Relaxed point defects in Bi2MoO6 (Pca21)

Each is one defect in a periodic cell, named by the atoms that it adds and removes. Nearby atoms may have rearranged, and its site needn't be the most stable one. Unless it was free, the lattice is the bulk crystal's, which may come from another functional.

Sb in place of one Mo atom (Bi32Mo15O96Sb, atomic moments summing to 0.9 μB), loosely relaxed in r2SCAN:
144
Lattice="0 0 -11.1015 11.0802 0 -5.5507 0 -16.318 0" pbc="T T T"
O 9.815 -12.626 -15.879
O 9.938 -4.445 -15.496
O 9.739 -16.244 -15.416
O 9.663 -8.135 -15.439
O 10.617 -10.506 -14.538
O 7.913 -5.786 -14.433
O 8.761 -2.316 -14.429
Mo 11.036 -12.23 -13.996
Mo 8.312 -4.041 -13.982
Bi 8.134 -15.018 -13.861
Bi 8.423 -9.445 -13.883
Bi 5.681 -6.882 -13.861
Bi 10.968 -1.172 -13.875
O 9.568 -12.623 -13.098
O 6.961 -3.699 -12.869
O 3.887 -4.452 -12.846
O 9.599 -16.241 -12.65
O 6.619 -11.845 -12.696
O 6.985 -8.195 -12.687
O 9.744 -8.16 -12.701
O 4.23 -8.14 -12.688
O 9.642 -4.37 -12.734
O 4.09 -16.273 -12.617
O 6.867 -0.002 -12.616
O 8.73 -10.508 -11.773
O 2.283 -13.939 -11.673
O 7.819 -13.939 -11.662
O 3.207 -10.486 -11.741
O 5.944 -5.818 -11.73
O 5.009 -2.337 -11.711
O 10.671 -2.08 -11.631
Mo 5.539 -4.065 -11.268
Mo 2.802 -12.221 -11.217
Mo 8.337 -12.232 -11.208
Bi 8.205 -6.925 -11.155
Bi 8.465 -1.23 -11.162
Bi 5.672 -15.071 -11.051
Bi 0.137 -15.023 -11.067
Bi 5.401 -9.421 -11.11
Bi 10.95 -9.415 -11.104
Bi 2.633 -6.894 -11.129
Bi 2.893 -1.256 -11.063
O 10.455 -5.344 -10.396
O 4.271 -12.613 -10.325
O 9.817 -12.614 -10.324
O 1.465 -3.674 -10.315
O 6.834 -3.63 -10.121
O 4.268 -4.464 -10.012
O 1.439 -16.305 -9.855
O 4.2 -16.29 -9.85
O 1.651 -11.838 -9.941
O 7.202 -11.843 -9.92
O 1.288 -8.191 -9.919
O 6.851 -8.166 -9.91
O 9.606 -8.158 -9.912
O 4.075 -8.144 -9.906
O 9.712 -16.311 -9.839
O 6.976 -0.05 -9.831
O 9.196 -2.861 -9.272
O 5.09 -10.501 -8.972
O 10.62 -10.495 -8.98
O 2.316 -5.858 -9.019
O 7.879 -5.77 -9.015
O 0.473 -13.939 -8.912
O 5.999 -13.947 -8.883
O 3.211 -2.339 -8.9
Mo 2.854 -4.135 -8.596
Bi 0.084 -6.985 -8.454
Mo 5.491 -12.232 -8.431
Mo 11.034 -12.224 -8.441
Bi 5.639 -6.916 -8.385
Mo 8.25 -4.103 -8.399
Bi 8.166 -15.082 -8.303
Bi 2.649 -15.027 -8.272
Bi 2.896 -9.408 -8.313
Bi 8.418 -9.417 -8.341
Bi 5.385 -1.246 -8.283
Bi 11.003 -1.244 -8.314
O 1.253 -3.774 -7.606
O 4.008 -12.615 -7.545
O 9.564 -12.608 -7.545
O 6.982 -3.355 -7.406
O 1.105 -11.835 -7.17
O 9.443 -4.588 -7.174
O 3.94 -4.473 -7.232
O 1.295 -16.277 -7.098
O 4.102 -16.257 -7.072
O 6.622 -11.848 -7.142
O 1.426 -8.15 -7.137
O 9.724 -8.155 -7.098
O 4.227 -8.122 -7.131
O 6.989 -8.138 -7.144
O 6.857 -0.027 -7.06
O 9.607 -0.012 -7.106
O 6.128 -5.684 -6.326
O 3.204 -10.487 -6.203
O 8.719 -10.506 -6.189
O 10.56 -2.382 -6.16
O 7.824 -13.952 -6.125
O 2.265 -13.94 -6.106
O 5.014 -2.35 -6.057
Sb 0.165 -3.892 -6.01
O 0.318 -5.947 -5.921
Mo 2.792 -12.219 -5.668
Mo 8.332 -12.246 -5.659
Mo 5.57 -4.057 -5.651
Bi 10.94 -9.454 -5.592
Bi 5.42 -9.4 -5.56
Bi 8.188 -6.895 -5.584
Bi 0.13 -15.056 -5.504
Bi 5.635 -15.075 -5.53
Bi 2.643 -6.907 -5.512
Bi 8.424 -1.234 -5.512
Bi 2.87 -1.322 -5.442
O 4.258 -12.61 -4.771
O 1.617 -3.539 -4.809
O 6.953 -3.686 -4.584
O 4.374 -4.584 -4.469
O 7.198 -11.88 -4.363
O 1.643 -11.828 -4.392
O 4.091 -8.125 -4.356
O 6.862 -8.148 -4.37
O 4.206 -16.279 -4.272
O 6.973 -16.316 -4.298
O 1.325 -8.211 -4.337
O 1.423 -0.015 -4.267
O 5.119 -10.492 -3.446
O 2.247 -5.824 -3.45
O 3.291 -2.328 -3.366
O 5.97 -13.95 -3.313
O 0.474 -13.939 -3.337
Mo 2.676 -4.07 -2.983
Mo 5.487 -12.226 -2.885
Bi 2.905 -9.428 -2.778
Bi 0.142 -6.903 -2.764
Bi 2.653 -15.038 -2.734
Bi 5.379 -1.254 -2.737
O 3.992 -12.577 -2.008
O 1.267 -3.684 -1.993
O 1.101 -11.826 -1.612
O 1.458 -8.222 -1.554
O 1.32 0 -1.53
O 0.465 -5.827 -0.624
Mo 0.013 -4.08 -0.13

V in place of one Bi atom (Bi31Mo16O96V, charge +2), loosely relaxed in r2SCAN:
144
Lattice="0 0 -11.1015 11.0802 0 -5.5507 0 -16.318 0" pbc="T T T"
Bi 10.919 -9.414 -16.564
O 9.66 -12.629 -15.676
O 9.903 -16.28 -15.614
O 9.957 -4.428 -15.543
O 9.64 -8.077 -15.42
O 10.576 -10.415 -14.493
O 7.868 -5.78 -14.518
O 8.799 -2.31 -14.466
Mo 8.302 -4.058 -14.013
Mo 11.052 -12.205 -13.923
Bi 8.491 -9.415 -13.875
Bi 5.707 -6.884 -13.881
Bi 8.164 -14.969 -13.811
Bi 10.927 -1.31 -13.805
O 4.009 -12.622 -13.057
O 6.865 -3.665 -13.062
O 9.585 -12.523 -12.985
O 9.502 -4.445 -12.785
O 4.076 -16.304 -12.65
O 9.616 -16.303 -12.676
O 6.64 -11.811 -12.709
O 4.254 -8.167 -12.679
O 9.79 -8.112 -12.65
O 3.948 -4.436 -12.747
O 6.869 -16.296 -12.623
O 7.008 -8.142 -12.645
O 7.851 -13.909 -11.683
O 8.719 -10.435 -11.715
O 6.016 -5.791 -11.734
O 5.117 -2.316 -11.686
O 10.601 -2.319 -11.727
O 3.276 -10.57 -11.47
Mo 2.488 -12.132 -11.329
Mo 8.328 -12.17 -11.213
Bi 5.495 -9.382 -11.17
Mo 5.611 -4.078 -11.223
Bi 5.654 -15.03 -11.071
Bi 10.991 -9.383 -11.114
Bi 2.687 -6.913 -11.102
Bi 8.236 -6.909 -11.085
Bi 8.406 -1.235 -11.081
Bi 3.054 -1.367 -11.047
O 3.461 -13.405 -10.622
O 7.047 -3.674 -10.284
O 1.507 -3.636 -10.29
O 9.782 -12.526 -10.239
O 1.347 -11.791 -10.039
O 4.415 -4.426 -9.985
O 9.94 -4.418 -10.005
O 1.426 -0.089 -10.005
O 9.767 -16.316 -9.88
O 7.176 -11.805 -9.945
O 1.366 -8.158 -9.862
O 4.146 -8.171 -9.893
O 6.908 -8.196 -9.876
O 9.685 -8.128 -9.873
O 4.267 -0.001 -9.866
O 7.023 -16.281 -9.839
O 4.872 -10.82 -9.213
O 6.032 -13.902 -8.976
O 2.355 -5.772 -8.96
O 7.885 -5.798 -8.974
O 10.776 -10.526 -8.879
O 3.314 -2.334 -8.9
O 8.795 -2.323 -8.886
O 0.53 -13.895 -8.575
Mo 11.03 -12.308 -8.525
Mo 5.565 -12.247 -8.379
Mo 2.768 -4.054 -8.44
Mo 8.301 -4.081 -8.45
Bi 10.907 -1.38 -8.398
Bi 8.283 -15.062 -8.282
Bi 2.604 -15.013 -8.311
Bi 2.891 -9.395 -8.34
Bi 8.506 -9.391 -8.288
Bi 0.153 -6.878 -8.328
Bi 5.691 -6.925 -8.332
Bi 5.464 -1.204 -8.279
O 9.674 -12.597 -7.479
O 6.864 -3.687 -7.509
O 1.306 -3.633 -7.532
O 4.148 -12.751 -7.438
O 1.163 -11.677 -7.179
O 6.707 -11.616 -7.2
O 9.503 -4.464 -7.226
O 3.927 -4.424 -7.173
O 6.965 -16.306 -7.067
O 9.804 -16.296 -7.079
O 4.165 -16.236 -7.056
O 1.461 -8.168 -7.097
O 4.259 -8.174 -7.135
O 7.026 -8.179 -7.118
O 9.788 -8.088 -7.091
O 1.358 -0.07 -7.115
O 2.241 -13.954 -6.205
O 7.767 -13.861 -6.193
O 3.315 -10.555 -6.185
O 0.501 -5.772 -6.194
O 5.992 -5.791 -6.199
O 10.622 -2.347 -6.178
O 8.831 -10.481 -6.116
O 5.117 -2.317 -6.112
Mo 2.826 -12.26 -5.678
Mo 5.61 -4.058 -5.672
Mo 0.054 -4.049 -5.694
Bi 0.127 -15.071 -5.6
Mo 8.327 -12.201 -5.604
Bi 2.675 -6.861 -5.573
Bi 8.188 -6.876 -5.555
Bi 2.97 -1.255 -5.585
Bi 5.733 -15.005 -5.507
Bi 5.453 -9.434 -5.536
Bi 8.44 -1.258 -5.51
O 7.072 -3.67 -4.753
O 4.217 -12.741 -4.692
O 1.478 -3.621 -4.75
O 1.631 -11.882 -4.453
O 7.066 -11.809 -4.435
O 4.442 -4.425 -4.414
O 7.034 -16.315 -4.295
O 4.174 -16.218 -4.268
O 1.383 -8.164 -4.341
O 4.087 -8.134 -4.344
O 6.861 -8.139 -4.338
O 1.472 -0.036 -4.35
O 0.394 -14.002 -3.503
O 2.358 -5.764 -3.47
O 5.032 -10.524 -3.435
O 3.288 -2.331 -3.364
O 6.048 -13.953 -3.287
Bi 2.642 -15.198 -2.862
Mo 5.463 -12.232 -2.863
Bi 2.888 -9.33 -2.885
Mo 2.781 -4.048 -2.907
Bi 0.161 -6.858 -2.725
Bi 5.444 -1.241 -2.731
O 1.321 -3.674 -1.982
O 1.339 -12.147 -1.726
O 1.519 -8.12 -1.583
O 1.31 -0.155 -1.546
O 0.502 -5.783 -0.635
O 0.484 -14.255 -0.247
V 0.226 -15.838 -0.14
Mo 0.071 -4.051 -0.129

V in place of one Bi atom (Bi31Mo16O96V, atomic moments summing to 1.9 μB), loosely relaxed in r2SCAN:
144
Lattice="0 0 -11.1015 11.0802 0 -5.5507 0 -16.318 0" pbc="T T T"
O 9.686 -12.564 -15.825
O 10.022 -16.227 -15.538
O 9.618 -8.145 -15.463
O 9.973 -4.469 -15.504
O 7.848 -5.788 -14.559
O 10.607 -10.546 -14.448
O 8.832 -2.344 -14.436
Mo 11.057 -12.302 -14.093
Mo 8.289 -4.053 -14.009
Bi 8.45 -9.425 -13.913
Bi 5.676 -6.895 -13.906
Bi 8.187 -15.009 -13.812
Bi 10.988 -1.236 -13.83
O 9.686 -12.76 -13.073
O 6.823 -3.664 -13.104
O 4.04 -12.75 -13.016
O 6.668 -11.855 -12.767
O 9.621 -16.292 -12.664
O 6.994 -8.176 -12.701
O 4.208 -8.144 -12.698
O 9.759 -8.147 -12.699
O 3.883 -4.475 -12.718
O 9.426 -4.479 -12.734
O 4.051 -16.307 -12.587
O 6.847 -16.302 -12.628
O 3.251 -10.56 -11.774
O 8.797 -10.56 -11.822
O 6.004 -5.803 -11.789
O 7.816 -13.963 -11.711
O 5.061 -2.367 -11.662
O 10.596 -2.368 -11.681
O 1.967 -13.953 -11.594
Mo 2.711 -12.243 -11.24
Mo 8.337 -12.249 -11.248
Bi 5.398 -9.412 -11.151
Mo 5.596 -4.086 -11.227
Bi 5.675 -15.07 -11.057
Bi 10.951 -9.413 -11.143
Bi 2.628 -6.906 -11.133
Bi 8.179 -6.901 -11.128
Bi 8.469 -1.25 -11.071
Bi 2.945 -1.315 -11.005
V 0.437 -15.263 -10.805
O 4.082 -12.737 -10.253
O 9.747 -12.652 -10.271
O 1.507 -3.682 -10.328
O 7.06 -3.691 -10.328
O 7.136 -11.83 -10.036
O 1.536 -11.733 -10.045
O 4.453 -4.498 -9.954
O 9.983 -4.483 -9.955
O 9.782 -16.302 -9.871
O 1.299 -8.172 -9.922
O 4.072 -8.152 -9.926
O 6.84 -8.17 -9.925
O 9.622 -8.148 -9.933
O 4.266 -0.003 -9.825
O 7.016 -0.011 -9.846
O 1.571 -0.083 -9.72
O 0.461 -13.996 -9.224
O 5.008 -10.56 -9.058
O 10.598 -10.498 -9.018
O 2.321 -5.813 -8.996
O 7.863 -5.808 -8.99
O 6.014 -13.939 -8.932
O 3.308 -2.396 -8.905
O 8.828 -2.372 -8.907
Mo 5.49 -12.24 -8.469
Mo 11.033 -12.213 -8.469
Bi 2.882 -9.421 -8.361
Bi 0.124 -6.898 -8.356
Bi 5.672 -6.91 -8.355
Mo 2.751 -4.099 -8.445
Mo 8.289 -4.083 -8.45
Bi 8.186 -15.028 -8.3
Bi 8.431 -9.425 -8.339
Bi 5.446 -1.265 -8.263
Bi 2.689 -15.079 -8.232
Bi 10.935 -1.212 -8.227
O 1.287 -3.676 -7.555
O 4.105 -12.662 -7.466
O 9.616 -12.564 -7.496
O 6.826 -3.677 -7.549
O 1.234 -12.03 -7.337
O 6.692 -11.77 -7.273
O 4.23 -8.171 -7.15
O 9.772 -8.153 -7.153
O 3.884 -4.506 -7.166
O 9.432 -4.489 -7.177
O 6.859 -16.303 -7.068
O 9.589 -16.25 -7.124
O 1.451 -8.168 -7.147
O 6.98 -8.186 -7.139
O 4.096 -0.001 -7.069
O 1.313 -0.007 -7.015
O 7.774 -13.899 -6.176
O 3.187 -10.535 -6.237
O 8.721 -10.458 -6.206
O 0.463 -5.799 -6.226
O 6.01 -5.8 -6.208
O 2.339 -14.019 -6.073
O 5.033 -2.375 -6.129
O 10.59 -2.375 -6.139
Mo 2.788 -12.261 -5.688
Mo 8.277 -12.192 -5.689
Mo 0.048 -4.077 -5.676
Mo 5.594 -4.072 -5.665
Bi 5.397 -9.422 -5.572
Bi 10.93 -9.406 -5.583
Bi 2.634 -6.901 -5.579
Bi 8.156 -6.885 -5.565
Bi 0.165 -15.042 -5.471
Bi 5.689 -15.04 -5.493
Bi 8.537 -1.154 -5.532
Bi 2.92 -1.242 -5.441
O 1.515 -3.678 -4.777
O 7.055 -3.653 -4.777
O 4.198 -12.609 -4.688
O 1.541 -11.864 -4.513
O 7.057 -11.803 -4.476
O 1.304 -8.168 -4.374
O 4.067 -8.161 -4.372
O 6.835 -8.17 -4.377
O 4.452 -4.466 -4.385
O 4.265 -16.289 -4.28
O 7.07 -16.281 -4.3
O 1.459 0.001 -4.197
O 6.038 -13.943 -3.36
O 5.021 -10.527 -3.369
O 2.332 -5.809 -3.445
O 0.452 -13.95 -3.34
O 3.267 -2.361 -3.332
Mo 5.458 -12.258 -2.877
Mo 2.741 -4.087 -2.896
Bi 2.893 -9.423 -2.805
Bi 0.121 -6.906 -2.806
Bi 5.397 -1.228 -2.724
Bi 2.521 -15.019 -2.578
O 1.272 -3.7 -2.002
O 1.19 -11.787 -1.736
O 1.431 -8.189 -1.58
O 1.208 -16.264 -1.305
O 0.448 -5.812 -0.66
Mo 0.041 -4.085 -0.127

V in place of one Bi atom (Bi31Mo16O96V, charge -2), loosely relaxed in r2SCAN:
144
Lattice="0 0 -11.1015 11.0802 0 -5.5507 0 -16.318 0" pbc="T T T"
O 9.732 -12.587 -15.737
O 9.766 -4.336 -15.574
O 9.772 -8.168 -15.454
O 9.803 -16.225 -15.397
O 10.678 -10.458 -14.553
O 7.842 -5.78 -14.533
O 8.808 -2.238 -14.371
Mo 8.417 -4.054 -14.029
Bi 8.182 -15.014 -13.853
Bi 5.745 -6.813 -13.862
Bi 8.402 -9.477 -13.848
Bi 10.924 -1.263 -13.75
O 6.982 -3.709 -12.974
O 4.222 -12.546 -12.919
O 9.763 -12.547 -12.936
O 9.868 -8.168 -12.879
O 4.097 -4.534 -12.934
O 6.841 -11.874 -12.811
O 4.093 -16.286 -12.671
O 6.853 -16.298 -12.665
O 7.029 -8.165 -12.685
O 9.581 -4.409 -12.74
O 9.639 -16.22 -12.622
O 4.181 -8.044 -12.645
O 5.084 -2.32 -11.785
O 2.364 -13.962 -11.741
O 7.885 -13.982 -11.689
O 3.238 -10.435 -11.737
O 8.738 -10.429 -11.72
O 6.05 -5.827 -11.716
O 10.604 -2.214 -11.665
Mo 2.834 -12.208 -11.299
Mo 8.333 -12.226 -11.29
Mo 5.549 -4.052 -11.311
Bi 2.613 -7.019 -11.236
Bi 2.892 -1.166 -11.192
Bi 5.712 -15.034 -11.075
Bi 5.42 -9.409 -11.082
Bi 8.17 -6.836 -11.081
Bi 8.501 -1.257 -11.072
Bi 0.168 -14.984 -11.023
Bi 10.921 -9.505 -11.038
O 4.186 -12.556 -10.161
O 9.731 -12.575 -10.186
O 4.226 -4.381 -10.204
O 6.876 -3.672 -10.175
O 1.568 -11.879 -10.065
O 1.421 -4.09 -10.103
O 7.114 -11.893 -10.008
O 9.814 -4.27 -9.959
O 1.533 -16.271 -9.905
O 7.012 -16.305 -9.869
O 9.788 -16.256 -9.854
O 1.283 -8.282 -9.941
O 9.611 -8.155 -9.946
O 4.054 -8.135 -9.925
O 6.852 -8.131 -9.908
O 4.258 -0.009 -9.905
O 10.646 -10.443 -8.978
O 7.921 -5.782 -8.99
O 0.493 -13.977 -8.912
O 5.991 -13.998 -8.891
O 5.162 -10.425 -8.949
O 8.68 -2.227 -8.885
O 3.238 -2.356 -8.74
O 0.341 -6.131 -8.574
Mo 2.481 -3.971 -8.635
Mo 0.033 -12.209 -8.516
Mo 5.584 -12.24 -8.508
V 0.174 -7.719 -8.508
Mo 8.287 -4.009 -8.528
Bi 8.208 -15.076 -8.292
Bi 2.681 -15.047 -8.299
Bi 3.049 -9.555 -8.301
Bi 8.393 -9.403 -8.315
Bi 5.644 -6.855 -8.314
Bi 5.451 -1.265 -8.348
Bi 10.992 -1.216 -8.306
O 3.345 -5.352 -7.949
O 9.746 -12.558 -7.39
O 4.216 -12.537 -7.371
O 6.898 -3.702 -7.375
O 6.834 -11.872 -7.253
O 1.303 -11.834 -7.297
O 1.412 -8.259 -7.291
O 1.307 -3.637 -7.339
O 4.272 -8.167 -7.154
O 9.792 -8.172 -7.162
O 9.545 -4.304 -7.229
O 1.361 -16.298 -7.073
O 9.683 -16.28 -7.086
O 7.028 -8.109 -7.116
O 6.888 -0.056 -7.086
O 4.13 -0.008 -7.114
O 4.85 -2.554 -6.356
O 3.264 -10.434 -6.168
O 8.758 -10.438 -6.157
O 5.962 -5.788 -6.202
O 2.366 -13.964 -6.136
O 7.893 -13.996 -6.136
O 10.836 -2.308 -6.062
Mo 10.967 -4.143 -5.859
O 0.477 -5.771 -5.821
Mo 2.821 -12.214 -5.729
Mo 8.332 -12.247 -5.735
Bi 10.894 -9.572 -5.659
Mo 5.656 -4.05 -5.687
Bi 2.585 -6.867 -5.573
Mo 0.017 -4.049 -5.643
Bi 5.696 -15.071 -5.543
Bi 0.155 -15.009 -5.515
Bi 5.462 -9.382 -5.529
Bi 8.287 -6.883 -5.491
Bi 2.878 -1.251 -5.532
Bi 8.542 -1.239 -5.466
O 4.171 -12.543 -4.591
O 4.322 -4.472 -4.569
O 1.375 -3.545 -4.555
O 6.937 -3.504 -4.611
O 7.115 -11.892 -4.461
O 1.551 -11.837 -4.509
O 1.339 -8.236 -4.396
O 4.143 -8.088 -4.351
O 4.263 -0.005 -4.359
O 1.458 -16.313 -4.299
O 6.951 -8.151 -4.34
O 7.041 -0.013 -4.342
O 2.299 -5.819 -3.506
O 0.494 -13.972 -3.361
O 5.987 -13.991 -3.366
O 5.171 -10.42 -3.373
O 3.284 -2.335 -3.329
Mo 0.013 -12.222 -2.969
Mo 5.576 -12.222 -2.962
Mo 2.774 -4.078 -2.967
Bi 2.672 -14.997 -2.767
Bi 3 -9.431 -2.83
Bi 0.13 -6.915 -2.845
Bi 5.456 -1.274 -2.755
O 1.274 -11.834 -1.75
O 1.458 -3.797 -1.806
O 1.384 -16.316 -1.558
O 1.492 -8.183 -1.633
O 0.317 -5.896 -0.731

V in place of one Bi atom (Bi31Mo16O96V, charge -4, atomic moments summing to 1.8 μB), loosely relaxed in r2SCAN:
144
Lattice="0 0 -11.1015 11.0802 0 -5.5507 0 -16.318 0" pbc="T T T"
O 9.693 -12.598 -15.736
O 9.565 -8.14 -15.562
O 9.809 -4.368 -15.601
O 9.773 -16.312 -15.442
O 10.657 -10.475 -14.523
O 7.846 -5.793 -14.537
O 8.704 -2.27 -14.477
Mo 8.253 -4.048 -14.062
Bi 8.573 -9.308 -13.899
Bi 5.701 -6.865 -13.863
Bi 8.152 -15.031 -13.837
Bi 10.92 -1.28 -13.831
O 4.201 -12.589 -12.928
O 9.74 -12.581 -12.937
O 6.89 -3.712 -12.945
O 6.818 -11.859 -12.833
O 9.997 -8.016 -12.843
O 4.002 -4.407 -12.814
O 9.517 -4.353 -12.841
O 9.612 -16.304 -12.652
O 4.296 -8.152 -12.692
O 7.089 -8.105 -12.692
O 4.055 0 -12.674
O 6.825 -0.016 -12.68
O 2.314 -13.995 -11.726
O 7.855 -13.99 -11.725
O 3.214 -10.46 -11.721
O 8.796 -10.447 -11.704
O 5.958 -5.838 -11.721
O 5.046 -2.332 -11.66
O 10.625 -2.326 -11.63
Mo 2.789 -12.243 -11.306
Mo 8.335 -12.211 -11.312
Mo 5.466 -4.103 -11.264
Bi 0.115 -15.043 -11.066
Bi 5.691 -15.039 -11.075
Bi 5.405 -9.387 -11.096
Bi 10.954 -9.399 -11.076
Bi 8.188 -6.814 -11.088
Bi 2.881 -1.253 -11.106
Bi 8.466 -1.301 -11.076
Bi 2.483 -6.84 -10.928
O 4.154 -12.599 -10.177
O 9.698 -12.613 -10.182
O 1.358 -3.704 -10.181
O 6.845 -3.748 -10.152
O 1.54 -11.898 -10.058
O 9.812 -4.517 -10.09
O 7.089 -11.886 -10.046
O 9.606 -8.12 -9.966
O 4.2 -4.534 -10.028
O 4.215 -16.304 -9.901
O 9.765 -16.302 -9.893
O 4.045 -8.139 -9.885
O 6.838 -8.126 -9.928
O 1.446 -0.018 -9.89
O 7.001 -0.023 -9.894
O 1.214 -8.164 -9.765
O 5.116 -10.467 -8.956
O 10.652 -10.46 -9.012
O 7.868 -5.868 -8.955
O 8.769 -2.342 -8.97
O 0.444 -14.006 -8.935
O 5.995 -14.015 -8.948
O 1.947 -5.864 -8.852
O 3.194 -2.347 -8.916
Mo 0.008 -12.234 -8.527
Mo 5.554 -12.249 -8.538
Mo 2.686 -4.063 -8.515
Mo 8.304 -4.096 -8.539
Bi 2.621 -15.041 -8.307
Bi 8.17 -15.047 -8.302
Bi 3 -9.506 -8.301
Bi 8.465 -9.421 -8.331
Bi 5.689 -6.892 -8.323
Bi 5.4 -1.259 -8.323
Bi 10.938 -1.269 -8.313
V 0.536 -7.1 -8.036
O 4.2 -12.608 -7.399
O 9.738 -12.579 -7.403
O 6.948 -3.746 -7.404
O 1.383 -3.624 -7.357
O 1.283 -11.878 -7.3
O 6.806 -11.897 -7.29
O 3.93 -4.534 -7.298
O 9.564 -4.434 -7.295
O 9.797 -8.144 -7.186
O 4.063 -16.308 -7.127
O 9.613 -16.306 -7.126
O 4.302 -8.183 -7.133
O 7.039 -8.163 -7.139
O 1.293 -0.013 -7.122
O 6.832 -0.015 -7.123
O 1.637 -8.198 -7.045
O 0.393 -5.853 -6.399
O 2.322 -14.011 -6.169
O 7.863 -14.003 -6.162
O 3.264 -10.499 -6.177
O 8.741 -10.476 -6.21
O 5.944 -5.851 -6.181
O 5.011 -2.364 -6.231
O 10.625 -2.306 -6.18
Mo 8.32 -12.231 -5.752
Mo -0.001 -4.136 -5.797
Mo 5.521 -4.093 -5.759
Mo 2.803 -12.255 -5.747
Mo 11.058 -4.063 -5.739
Bi 8.186 -6.865 -5.569
Bi 0.125 -15.035 -5.53
Bi 5.677 -15.039 -5.518
Bi 5.443 -9.431 -5.534
Bi 10.962 -9.394 -5.51
Bi 2.889 -1.273 -5.543
Bi 8.436 -1.284 -5.508
Bi 2.702 -6.868 -5.448
O 6.878 -3.665 -4.651
O 4.159 -12.635 -4.62
O 1.369 -3.889 -4.624
O 1.549 -11.89 -4.513
O 7.079 -11.88 -4.498
O 4.293 -4.443 -4.494
O 4.093 -8.154 -4.361
O 6.843 -8.133 -4.361
O 4.233 -0.006 -4.351
O 1.296 -8.14 -4.323
O 1.454 -0.004 -4.345
O 6.986 -0.026 -4.34
O 0.461 -13.999 -3.381
O 6.01 -14.003 -3.371
O 5.088 -10.482 -3.409
O 3.166 -2.332 -3.405
O 2.406 -5.91 -3.335
Mo 0.001 -12.233 -2.992
Mo 5.554 -12.228 -2.962
Mo 2.74 -4.093 -2.97
Bi 2.622 -15.04 -2.762
Bi 2.923 -9.419 -2.703
Bi 0.169 -6.858 -2.728
Bi 5.39 -1.28 -2.748
O 1.268 -11.86 -1.76
O 1.38 -3.758 -1.842
O 1.305 -0.012 -1.57
O 1.475 -8.15 -1.508
O 0.386 -5.853 -0.596
